Relaxed point defects in Ag2HgGeTeSe3 (Cm)

Each is one defect in a periodic cell, named by the atoms that it adds and removes. Nearby atoms may have rearranged, and its site needn't be the most stable one. Unless it was free, the lattice is the bulk crystal's, which may come from another functional.

Se in place of one Ge atom (Ag12Ge5Hg6Se19Te6, charge -1, atomic moments summing to 0.7 μB), loosely relaxed in r2SCAN+rVV10:
48
Lattice="8.4717 -4.1739 -6.0052 4.3979 -8.3478 6.0854 -4.3979 -8.3478 -6.0854" pbc="T T T"
Hg 6.043 -12.455 -8.838
Se 4.213 -8.375 -7.796
Te 3.697 -12.69 -7.432
Ag 4.529 -10.378 -6.198
Ag 0.038 -10.793 -6.104
Ag 4.375 -6.452 -6.073
Ag 4.4 -15.02 -5.884
Se 2.23 -10.377 -4.858
Se 2.056 -6.187 -4.854
Se 6.445 -18.965 -4.518
Se 2.144 -14.79 -4.541
Se 6.509 -14.453 -4.52
Se 6.433 -10.583 -4.488
Se -2.077 -10.507 -4.526
Se -2.171 -6.093 -4.527
Se 6.408 -6.121 -4.523
Se 1.374 -8.264 -3.533
Hg 1.82 -12.383 -3.259
Ge 10.553 -16.67 -3.071
Ge 6.268 -12.52 -3.128
Hg 10.476 -12.43 -3.085
Hg 1.832 -4.216 -3.113
Ge 6.191 -4.198 -3.126
Hg 6.144 -16.691 -2.997
Hg 6.039 -8.286 -2.845
Se 4.278 -12.418 -1.879
Se 8.631 -8.326 -1.809
Se 4.246 -4.312 -1.787
Se -0.128 -8.139 -1.537
Te 3.921 -16.719 -1.362
Te -0.267 -12.533 -1.438
Te 8.264 -12.477 -1.423
Te 3.753 -8.603 -1.405
Te -0.339 -4.172 -1.429
Ag 4.608 -6.361 -0.197
Ag 4.273 -14.249 -0.114
Ag 0.241 -10.196 -0.066
Ag 0.197 -14.89 0.006
Ag 8.814 -10.13 0.017
Ag 0.201 -1.899 0.097
Ag 4.595 -10.789 0.157
Ag 0.264 -6.35 0.32
Se 2.292 -10.595 1.492
Se 2.478 -5.983 1.489
Se 6.653 -10.233 1.575
Ge 2.158 -4.097 2.924
Ge 6.372 -8.33 2.978
Se 4.42 -8.412 4.313

Se in place of one Ge atom (Ag12Ge5Hg6Se19Te6), relaxed in HSE06:
48
Lattice="8.4717 -4.1739 -6.0052 4.3979 -8.3478 6.0854 -4.3979 -8.3478 -6.0854" pbc="T T T"
Hg 6.212 -12.466 -8.947
Se 4.263 -8.345 -7.793
Te 3.825 -12.742 -7.561
Ag 4.452 -10.441 -6.291
Ag 0.024 -10.655 -6.059
Ag 4.302 -6.391 -6.072
Ag 4.292 -14.968 -5.853
Ag 8.602 -10.438 -5.742
Se 2.249 -10.339 -4.818
Se 2.042 -6.242 -4.735
Se 2.038 -14.79 -4.558
Se 6.422 -18.966 -4.499
Se 6.447 -14.43 -4.534
Se 6.339 -10.596 -4.512
Se -2.134 -10.541 -4.543
Se -2.195 -6.072 -4.534
Se 6.344 -6.12 -4.509
Hg 1.865 -12.383 -3.27
Se 1.819 -8.259 -3.246
Ge 10.576 -16.658 -3.085
Ge 6.266 -12.522 -3.135
Ge 6.24 -4.191 -3.124
Hg 1.974 -4.123 -3.129
Hg 6.256 -16.674 -2.998
Hg 10.579 -12.413 -3.047
Hg 6.145 -8.339 -2.955
Se 4.301 -12.453 -1.853
Se 8.637 -8.332 -1.765
Se 4.32 -4.217 -1.758
Te 3.956 -16.694 -1.468
Te -0.268 -12.562 -1.518
Te 8.276 -12.486 -1.507
Te 3.823 -8.626 -1.454
Se 0.013 -8.181 -1.545
Te -0.282 -4.166 -1.535
Ag 4.479 -6.308 -0.216
Ag 4.277 -14.308 -0.075
Ag 0.174 -10.304 -0.054
Ag 0.141 -14.861 0.023
Ag 8.802 -10.22 0.001
Ag 0.118 -1.962 0.095
Ag 4.524 -10.884 0.214
Se 2.244 -10.58 1.506
Se 6.611 -10.184 1.516
Se 2.351 -5.99 1.489
Ge 2.128 -4.109 2.925
Ge 6.364 -8.316 2.959
Se 4.454 -8.415 4.334

Se in place of one Ge atom (Ag12Ge5Hg6Se19Te6, charge -1, atomic moments summing to 0.7 μB), relaxed in HSE06:
48
Lattice="8.4717 -4.1739 -6.0052 4.3979 -8.3478 6.0854 -4.3979 -8.3478 -6.0854" pbc="T T T"
Hg 6.126 -12.46 -8.829
Se 4.263 -8.366 -7.771
Te 3.735 -12.688 -7.508
Ag 4.474 -10.411 -6.172
Ag -0.027 -10.749 -6.109
Ag 4.326 -6.401 -6.057
Ag 4.351 -14.953 -5.888
Ag 8.661 -10.473 -5.718
Se 2.178 -10.365 -4.846
Se 2.019 -6.206 -4.821
Se 6.405 -18.959 -4.492
Se 2.115 -14.794 -4.52
Se 6.469 -14.442 -4.499
Se 6.398 -10.583 -4.469
Se -2.124 -10.521 -4.506
Se -2.217 -6.089 -4.509
Se 6.379 -6.113 -4.509
Se 1.428 -8.265 -3.525
Hg 1.914 -12.382 -3.251
Ge 10.566 -16.667 -3.079
Ge 6.282 -12.514 -3.12
Hg 10.585 -12.423 -3.075
Hg 1.925 -4.212 -3.113
Ge 6.201 -4.194 -3.128
Hg 6.253 -16.679 -2.968
Hg 6.13 -8.284 -2.839
Se 4.318 -12.437 -1.842
Se 8.669 -8.336 -1.765
Se 4.284 -4.309 -1.771
Te -0.244 -12.535 -1.508
Te 8.306 -12.485 -1.498
Te 3.796 -8.601 -1.511
Se -0.071 -8.163 -1.544
Te -0.31 -4.17 -1.504
Te 3.961 -16.721 -1.428
Ag 4.572 -6.401 -0.177
Ag 4.225 -14.309 -0.093
Ag 0.184 -10.256 -0.057
Ag 0.127 -14.831 0.013
Ag 8.757 -10.204 0.031
Ag 0.152 -1.949 0.096
Ag 4.536 -10.736 0.155
Se 2.251 -10.592 1.505
Se 2.413 -5.981 1.487
Se 6.608 -10.229 1.579
Ge 2.159 -4.107 2.926
Ge 6.393 -8.334 2.977
Se 4.468 -8.403 4.334

Se in place of one Ge atom (Ag12Ge5Hg6Se19Te6, charge -2), relaxed in HSE06:
48
Lattice="8.4717 -4.1739 -6.0052 4.3979 -8.3478 6.0854 -4.3979 -8.3478 -6.0854" pbc="T T T"
Hg 6.025 -12.627 -8.475
Se 4.34 -8.298 -7.713
Te 3.58 -12.247 -7.336
Ag -0.351 -10.843 -6.247
Ag 4.229 -14.637 -6.136
Ag 8.462 -14.668 -5.659
Ag 4.494 -6.524 -5.691
Ag 4.44 -9.909 -5.592
Se 1.961 -6.251 -5.178
Se 1.902 -10.225 -4.947
Se 6.335 -18.902 -4.499
Se 2.126 -14.714 -4.495
Se 6.221 -14.49 -4.394
Se -2.22 -10.557 -4.421
Se 6.571 -10.617 -4.387
Se -2.25 -6.2 -4.39
Se 6.638 -6.047 -4.412
Se 1.114 -8.242 -3.728
Hg 1.97 -4.479 -3.292
Hg 2.158 -12.157 -3.153
Ge 6.313 -12.524 -3.071
Ge 6.211 -4.145 -3.132
Hg 6.322 -16.747 -2.849
Hg 6.603 -8.317 -2.343
Te 3.94 -8.246 -2.264
Se 4.247 -4.398 -1.848
Se 4.392 -12.24 -1.713
Te -0.108 -12.538 -1.572
Te 8.391 -12.695 -1.506
Se -0.089 -8.61 -1.53
Se 9.02 -8.441 -1.474
Te -0.21 -4.29 -1.542
Te 3.921 -16.716 -1.431
Ag 3.927 -14.247 -0.176
Ag 4.487 -9.866 -0.184
Ag 4.671 -6.699 -0.164
Ag 0.209 -1.982 -0.106
Ag 0.105 -14.768 0.06
Ag 8.527 -10.534 0.15
Ag 0.189 -6.575 0.054
Se 2.392 -6.059 1.396
Se 2.318 -10.681 1.451
Se 6.364 -10.247 1.562
Ge 2.151 -12.544 2.932
Hg 2.166 -8.33 2.877
Ge 6.408 -8.314 2.912
Ge 2.275 -4.21 2.882
Se 4.494 -8.331 4.317

One interstitial Hg atom (Ag12Ge6Hg7Se18Te6, charge +2), loosely relaxed in r2SCAN+rVV10:
49
Lattice="8.4717 -4.1739 -6.0052 4.3979 -8.3478 6.0854 -4.3979 -8.3478 -6.0854" pbc="T T T"
Hg 5.925 -12.392 -9.059
Se 4.094 -8.546 -7.837
Te 3.667 -12.571 -7.475
Ag 4.32 -15.01 -6.316
Ag 4.02 -6.646 -6.131
Ag -0.022 -10.734 -6.04
Ag 4.335 -10.282 -5.904
Se 6.586 -10.863 -4.695
Se 6.143 -5.755 -4.742
Se 6.408 -18.794 -4.597
Se 2.239 -14.85 -4.64
Se 6.293 -14.562 -4.617
Se 2.049 -10.21 -4.575
Se 1.915 -6.396 -4.599
Se -2.212 -6.07 -4.603
Se -2.21 -10.598 -4.537
Ge 6.283 -12.709 -3.167
Hg 1.994 -12.614 -3.164
Hg 5.196 -9.376 -3.162
Ge 1.707 -8.299 -3.17
Hg 7.424 -7.249 -3.204
Ge 10.439 -16.699 -3.089
Hg 10.526 -12.623 -3.052
Hg 1.617 -4.141 -3.145
Ge 6.119 -3.931 -3.134
Hg 6.032 -16.671 -2.967
Se 4.139 -4.083 -1.883
Se 4.354 -12.43 -1.813
Se 8.811 -8.762 -1.753
Se -0.167 -8.377 -1.744
Te 8.263 -12.62 -1.474
Te -0.186 -12.507 -1.508
Te 3.684 -7.995 -1.47
Te 3.818 -16.719 -1.381
Te -0.504 -4.149 -1.394
Ag 4.285 -10.357 -0.216
Ag 0.467 -6.429 -0.177
Ag 4.299 -14.335 -0.091
Ag 0.154 -14.831 -0.05
Ag 0.063 -10.234 0.07
Ag 4.645 -5.604 0.114
Ag 0.1 -1.873 0.084
Ag 8.522 -10.557 0.354
Se 2.196 -10.661 1.434
Se 2.416 -6.146 1.447
Se 6.261 -10.238 1.474
Ge 6.303 -8.345 2.939
Ge 2.288 -4.237 2.862
Se 4.385 -8.38 4.316

One interstitial Hg atom (Ag12Ge6Hg7Se18Te6), relaxed in r2SCAN+rVV10:
49
Lattice="8.4717 -4.1739 -6.0052 4.3979 -8.3478 6.0854 -4.3979 -8.3478 -6.0854" pbc="T T T"
Hg 5.949 -12.554 -9.15
Ge 6.158 -8.603 -9.068
Se 4.193 -8.44 -7.76
Te 3.755 -12.62 -7.489
Ag 0.021 -10.702 -6.216
Ag 4.36 -10.351 -6.04
Ag 4.359 -6.568 -5.989
Ag 4.236 -14.797 -5.772
Ag 8.67 -14.38 -5.728
Se 2.08 -10.278 -4.74
Se 2.045 -6.416 -4.733
Se 6.498 -5.936 -4.725
Se 6.373 -18.934 -4.571
Se 1.899 -14.776 -4.638
Se 6.433 -10.688 -4.573
Se -2.1 -10.533 -4.617
Se -2.209 -6.216 -4.607
Se 6.394 -14.424 -4.464
Hg 6.763 -8.26 -3.411
Ge 1.931 -8.351 -3.341
Hg 1.8 -12.475 -3.186
Hg 1.773 -4.132 -3.197
Ge 6.205 -12.515 -3.051
Ge -2.207 -12.306 -3.056
Ge 6.221 -4.147 -3.149
Hg 6.176 -16.747 -3.006
Hg 10.405 -12.503 -2.925
Te 4.239 -8.316 -2.03
Se 0.034 -8.524 -1.945
Se 4.217 -4.213 -1.893
Se 4.203 -12.498 -1.805
Se 8.716 -8.217 -1.612
Te 3.852 -16.698 -1.503
Te -0.303 -4.427 -1.383
Te 8.164 -12.566 -1.339
Te -0.247 -12.413 -1.345
Ag 4.352 -10.494 -0.16
Ag 4.325 -14.383 -0.058
Ag 4.211 -6.129 -0.126
Ag 0.279 -2.056 -0.132
Ag 0.091 -14.822 -0.046
Ag 8.667 -10.226 0.029
Ag 0.134 -6.762 0.047
Hg 2.418 -8.393 0.225
Se 6.408 -10.211 1.428
Se 2.332 -10.851 1.722
Se 2.181 -5.874 1.673
Ge 6.253 -8.328 2.895
Se 4.37 -8.409 4.326

One interstitial Hg atom (Ag12Ge6Hg7Se18Te6, charge +2), relaxed in HSE06:
49
Lattice="8.4717 -4.1739 -6.0052 4.3979 -8.3478 6.0854 -4.3979 -8.3478 -6.0854" pbc="T T T"
Hg 6.034 -12.391 -9.057
Se 4.131 -8.505 -7.808
Te 3.705 -12.571 -7.563
Ag 4.286 -14.968 -6.272
Ag 3.995 -6.579 -6.112
Ag 8.483 -14.464 -5.954
Ag -0.081 -10.674 -6.023
Ag 4.269 -10.349 -5.948
Se 6.517 -10.878 -4.691
Se 6.165 -5.764 -4.71
Se 6.332 -18.808 -4.595
Se 2.206 -14.842 -4.624
Se 6.279 -14.571 -4.584
Se 2.032 -10.224 -4.568
Se 1.888 -6.409 -4.587
Se -2.27 -6.068 -4.598
Se -2.248 -10.61 -4.52
Ge 6.301 -12.716 -3.16
Ge 1.728 -8.317 -3.191
Hg 7.474 -7.212 -3.183
Ge 10.445 -16.707 -3.092
Hg 2.088 -12.613 -3.144
Hg 5.214 -9.407 -3.138
Hg 1.711 -4.144 -3.13
Ge 6.131 -3.939 -3.146
Hg 6.135 -16.676 -2.956
Se 4.181 -4.077 -1.858
Se 4.399 -12.434 -1.787
Se 8.851 -8.706 -1.745
Se -0.114 -8.379 -1.738
Te -0.165 -12.508 -1.57
Te 8.3 -12.609 -1.535
Te 3.69 -8.018 -1.506
Te -0.477 -4.14 -1.465
Te 3.86 -16.719 -1.445
Ag 4.22 -10.352 -0.164
Ag 0.401 -6.38 -0.163
Ag 4.247 -14.375 -0.081
Ag 0.059 -14.765 -0.038
Ag 4.59 -5.669 0.112
Ag 0.082 -1.901 0.05
Ag 8.463 -10.596 0.317
Se 2.134 -10.666 1.461
Se 6.238 -10.234 1.497
Se 2.368 -6.148 1.46
Ge 6.328 -8.347 2.932
Ge 2.296 -4.241 2.854
Hg 2.148 -8.447 2.96
Se 4.433 -8.348 4.326

One interstitial Hg atom (Ag12Ge6Hg7Se18Te6), relaxed in HSE06:
49
Lattice="8.4717 -4.1739 -6.0052 4.3979 -8.3478 6.0854 -4.3979 -8.3478 -6.0854" pbc="T T T"
Hg 6.048 -12.548 -9.146
Ge 6.166 -8.592 -9.091
Se 4.237 -8.453 -7.733
Te 3.796 -12.613 -7.551
Ag -0.044 -10.651 -6.214
Ag 4.32 -10.395 -6.011
Ag 4.306 -6.514 -5.997
Ag 4.179 -14.742 -5.786
Ag 8.611 -14.443 -5.739
Se 2.043 -10.272 -4.729
Se 2.018 -6.432 -4.717
Se 6.457 -5.978 -4.682
Se 1.876 -14.781 -4.608
Se -2.143 -10.536 -4.604
Se -2.255 -6.212 -4.599
Se 6.345 -18.937 -4.55
Se 6.354 -14.42 -4.461
Se 6.408 -10.644 -4.524
Ge 1.937 -8.355 -3.335
Hg 6.782 -8.246 -3.325
Hg 1.904 -12.466 -3.174
Ge 6.252 -4.155 -3.161
Hg 1.867 -4.146 -3.199
Ge 6.241 -12.511 -3.066
Ge -2.202 -12.32 -3.079
Hg 6.28 -16.736 -2.981
Hg 10.487 -12.499 -2.931
Te 4.205 -8.327 -2.02
Se 0.063 -8.514 -1.912
Se 4.267 -4.202 -1.886
Se 4.261 -12.513 -1.796
Te 3.886 -16.687 -1.571
Se 8.755 -8.223 -1.599
Te -0.279 -4.427 -1.468
Te 8.213 -12.558 -1.404
Te -0.227 -12.417 -1.427
Ag 4.326 -10.498 -0.158
Ag 0.032 -14.785 -0.053
Ag 4.197 -6.134 -0.135
Ag 0.226 -2.104 -0.124
Ag 4.277 -14.427 -0.044
Ag 8.628 -10.262 0.038
Ag 0.089 -6.707 0.051
Hg 2.377 -8.385 0.217
Se 6.384 -10.215 1.445
Se 2.286 -10.837 1.703
Se 2.173 -5.886 1.666
Ge 6.266 -8.335 2.895
Se 4.404 -8.416 4.34

One interstitial Hg atom (Ag12Ge6Hg7Se18Te6, charge +1, atomic moments summing to 0.7 μB), relaxed in HSE06:
49
Lattice="8.4717 -4.1739 -6.0052 4.3979 -8.3478 6.0854 -4.3979 -8.3478 -6.0854" pbc="T T T"
Hg 6.133 -12.511 -9.161
Ge 2.014 -12.353 -9.05
Se 4.257 -8.369 -7.865
Te 3.996 -12.425 -7.419
Ag 4.292 -14.758 -6.015
Ag 4.361 -10.161 -5.86
Hg 6.593 -8.359 -5.853
Ag 4.362 -6.569 -5.894
Ag -0.005 -10.549 -5.788
Se -2.229 -6.094 -4.676
Se -2.315 -10.616 -4.6
Se 6.477 -18.9 -4.489
Se 2.119 -14.77 -4.528
Se 6.401 -14.478 -4.493
Se 2.153 -6.437 -4.499
Se 2.158 -10.213 -4.449
Se 6.481 -5.937 -4.356
Se 6.457 -10.709 -4.297
Hg 2.581 -4.054 -3.34
Hg 6.117 -16.69 -3.087
Hg 10.481 -12.506 -3.092
Ge 10.518 -8.336 -3.086
Ge 6.291 -12.676 -2.978
Hg 2.006 -12.531 -3.005
Ge 2.003 -8.32 -3.039
Hg 6.276 -8.278 -2.801
Te -0.066 -4.249 -1.977
Se 0.023 -8.356 -1.778
Se 4.357 -12.639 -1.652
Se 8.67 -8.378 -1.621
Se 4.508 -4.058 -1.577
Te -0.344 -12.514 -1.54
Te 3.93 -16.763 -1.435
Te 8.321 -12.658 -1.373
Te 3.959 -8.316 -1.357
Ag 0.069 -2.023 -0.183
Ag 0.109 -14.824 -0.112
Ag 0.06 -6.406 -0.068
Ag 4.423 -10.671 0.009
Ag 0.074 -10.256 -0.014
Ag 4.452 -14.542 0.125
Ag 8.79 -10.373 0.055
Ag 4.393 -6.024 0.124
Se 2.195 -10.611 1.416
Se 6.531 -10.163 1.446
Se 2.138 -6.046 1.479
Ge 2.062 -12.526 2.786
Ge 6.378 -8.319 2.963
Se 4.405 -8.382 4.24
